Relaxed surfaces of TbAs4La2Au2 (C2/m)

Miller indices refer to the conventional cell with roughly a = 7.4 Å, b = 4.2 Å, c = 14.2 Å, beta = 108.4°. A slab's termination, or an adsorbate's site, needn't be the most stable one. Unless it was free, the lattice is the bulk crystal's, which may come from another functional.

A (001) slab (4 As, 2 Au, 2 La and 1 Tb atoms), relaxed in LDA:
9
Lattice="4.2593 0 0 2.1296 3.6951 0 0 0 26.7963" pbc="T T F"
Au 2.13 1.236 7.941
As 4.259 0.002 8.197
La 4.259 2.465 10.053
As 2.13 1.233 11.83
Tb 0 0 13.398
As 4.259 2.463 14.966
La 2.13 1.23 16.743
As 2.13 3.693 18.599
Au 4.259 2.459 18.855

A (11-3) slab (16 As, 8 Au, 8 La and 4 Tb atoms), relaxed in LDA with the first 16 atoms held:
36
Lattice="4.2649 0 0 -1.725 16.0666 0 0 0 26.9453" pbc="T T F"
As 0.429 13.811 11.683
La -1.712 16.008 11.703
As 2.144 2.075 11.768
Tb 0.011 4.06 11.932
As 2.143 6.045 12.096
La 0.009 8.178 12.161
As 2.134 10.375 12.18
Au -0.003 11.418 12.962
Au 0.439 14.798 13.984
La 2.152 1.971 14.785
As 0.017 4.105 14.85
As -1.698 15.841 14.765
Tb 2.149 6.09 15.014
As 0.017 8.075 15.178
La 2.147 10.208 15.243
As 0.007 12.405 15.262
As 2.329 11.992 8.326
As 4.217 0.196 8.703
La 0.313 14.126 8.672
Au 0.163 10.802 8.785
Tb 2.118 2.121 9.02
As 0.014 4.082 9.019
La 2.167 6.12 9.146
As 0.073 8.192 9.05
Au 2.228 9.321 9.813
Au 2.575 12.782 10.748
Au 2.125 13.435 16.197
Au -0.068 0.828 17.132
La -0.006 4.029 17.8
As 2.087 1.957 17.895
As 2.147 6.068 17.927
Tb 0.043 8.029 17.925
As 2.209 9.953 18.242
Au 0.273 15.414 18.16
La 0.123 12.09 18.273
As 2.371 14.225 18.619
